Relaxed surfaces of BiNb6 (P4/nmm)

Miller indices refer to the conventional cell with roughly a = 3.4 Å, c = 24.7 Å. A slab's termination, or an adsorbate's site, needn't be the most stable one. Unless it was free, the lattice is the bulk crystal's, which may come from another functional.

A (001) slab (2 Bi and 12 Nb atoms), relaxed in r2SCAN:
14
Lattice="3.3771 0 0 0 3.3771 0 0 0 35.9644" pbc="T T F"
Bi 2.533 2.533 7.416
Nb 0.844 0.844 9.249
Nb 2.533 2.533 10.732
Nb 0.844 0.844 12.33
Nb 2.533 2.533 13.973
Nb 0.844 0.844 15.559
Nb 2.533 2.533 17.174
Nb 0.844 0.844 18.79
Nb 2.533 2.533 20.405
Nb 0.844 0.844 21.991
Nb 2.533 2.533 23.635
Nb 0.844 0.844 25.233
Nb 2.533 2.533 26.715
Bi 0.844 0.844 28.549
